Relaxed structures from a DFT study of W substituting for Si at the (211) twin boundary in C11b WSi2

They can include metastable forms and reference structures, such as a clean host or a free molecule. Learned potentials proposed many of the starting structures, and made any amorphous part.

A slab (Si107W55), relaxed in r2SCAN with the first 27 atoms held:
162
Lattice="9.3358 3.9674 0 -2.8725 7.9348 0 0 0 38.05" pbc="T T F"
Si 0.029 4.459 16.328
Si 7.211 4.459 16.328
Si 2.183 8.426 16.328
W 5.057 3.091 16.752
W 0.03 7.058 16.752
W 7.212 7.058 16.752
Si 2.868 1.698 17.099
Si 5.023 5.665 17.099
Si 7.177 9.633 17.099
W 0.805 2.892 18.322
Si 3.208 4.113 18.301
Si 0.98 5.388 18.327
Si 8.161 5.387 18.327
W 2.959 6.859 18.322
Si -1.819 8.081 18.301
Si 5.363 8.081 18.301
Si 3.134 9.355 18.327
W 5.113 10.826 18.322
Si 2.838 1.694 19.545
Si 4.993 5.662 19.545
Si 7.147 9.629 19.545
W 5.024 3.082 19.888
W -0.003 7.05 19.888
W 7.179 7.05 19.888
Si 0.002 4.45 20.311
Si 7.183 4.449 20.311
Si 2.156 8.417 20.311
Si 1.235 6.333 6.495
Si 8.417 6.333 6.495
Si 3.39 10.3 6.495
W -0.725 4.82 7.058
W 6.457 4.82 7.058
W 1.43 8.787 7.058
Si 4.274 3.495 7.414
Si -0.753 7.462 7.414
Si 6.428 7.462 7.414
Si 2.178 2.006 7.846
Si 4.332 5.973 7.846
Si 6.487 9.94 7.846
W 0.004 0.66 8.361
W 2.159 4.628 8.361
W 4.313 8.595 8.361
Si 0.028 3.203 8.73
Si 7.21 3.203 8.73
Si 2.183 7.17 8.73
Si 0.005 5.776 9.274
Si 7.186 5.776 9.274
Si 2.159 9.744 9.274
W 5.041 4.365 9.784
W 0.014 8.332 9.784
W 7.196 8.332 9.784
Si 2.884 2.96 10.198
Si -2.142 6.928 10.198
Si 5.039 6.928 10.198
Si 0.731 1.537 10.645
Si 2.886 5.505 10.645
Si 5.04 9.472 10.645
W 0.737 4.107 11.155
W 7.919 4.107 11.155
W 2.892 8.074 11.155
Si 5.769 2.705 11.622
Si 0.742 6.672 11.622
Si 7.923 6.672 11.622
Si -1.42 5.253 12.09
Si 5.761 5.253 12.09
Si 0.734 9.221 12.09
W 3.609 3.849 12.567
W -1.418 7.816 12.567
W 5.763 7.816 12.567
Si 1.462 2.45 13.047
Si 3.617 6.418 13.047
Si 5.771 10.385 13.047
Si 1.448 4.995 13.471
Si 8.629 4.995 13.471
Si 3.602 8.963 13.471
W -0.699 3.582 13.981
W 6.483 3.582 13.981
W 1.456 7.549 13.981
Si 4.333 2.186 14.457
Si -0.694 6.153 14.457
Si 6.487 6.153 14.458
Si 4.301 4.723 14.888
Si -0.726 8.69 14.888
Si 6.455 8.69 14.889
W 2.158 3.326 15.372
W 4.313 7.293 15.372
W 6.467 11.26 15.372
Si 0.05 1.916 15.87
Si 2.204 5.884 15.87
Si 4.358 9.851 15.87
Si 0.023 1.91 20.769
Si 2.177 5.878 20.769
Si 4.331 9.845 20.77
W 2.13 3.318 21.28
W 4.284 7.285 21.281
W 6.438 11.252 21.28
Si -0.756 8.68 21.75
Si 4.271 4.713 21.751
Si 6.425 8.68 21.75
Si 4.303 2.177 22.183
Si -0.724 6.144 22.183
Si 6.457 6.144 22.184
W -0.732 3.573 22.657
W 6.448 3.572 22.658
W 1.423 7.541 22.66
Si 1.416 4.99 23.166
Si 8.595 4.989 23.166
Si 3.568 8.957 23.17
Si 1.432 2.445 23.588
Si 3.587 6.414 23.59
Si 5.739 10.379 23.589
W 3.58 3.844 24.089
W -1.448 7.81 24.084
W 5.735 7.809 24.088
Si -1.45 5.24 24.559
Si 5.729 5.244 24.56
Si 0.701 9.21 24.558
Si 5.73 2.703 25.03
Si 0.703 6.668 25.025
Si 7.884 6.668 25.026
W 0.699 4.102 25.478
W 7.88 4.098 25.48
W 2.861 8.073 25.49
Si 0.705 1.537 25.955
Si 2.86 5.507 25.961
Si 5.019 9.463 25.958
Si 2.861 2.96 26.437
Si -2.167 6.92 26.43
Si 5.011 6.931 26.454
W 5.015 4.363 26.9
W -0.016 8.323 26.886
W 7.165 8.324 26.9
Si -0.015 5.759 27.4
Si 7.157 5.752 27.397
Si 2.125 9.726 27.397
Si -0.022 3.212 27.855
Si 7.156 3.201 27.856
Si 2.127 7.176 27.881
W -0.027 0.642 28.259
W 2.139 4.617 28.264
W 4.266 8.573 28.333
Si 2.117 2.054 28.772
Si 4.266 6.051 28.815
Si 6.432 9.997 28.779
Si 4.301 3.453 29.284
Si -0.737 7.422 29.304
Si 6.505 7.418 29.316
W -0.723 4.883 29.682
W 6.443 4.862 29.688
W 1.379 8.873 29.701
Si -0.722 2.259 30.201
Si 1.393 6.228 30.294
Si 3.535 10.255 30.348
Si 1.38 3.739 30.631
Si 8.554 3.73 30.642
W 3.45 7.738 30.812
W 1.375 1.103 30.985
W 3.577 5.071 30.996
W 5.711 9.036 30.989
Si 5.576 6.525 31.491
Si -1.658 6.573 31.541
Si 3.322 2.595 31.621
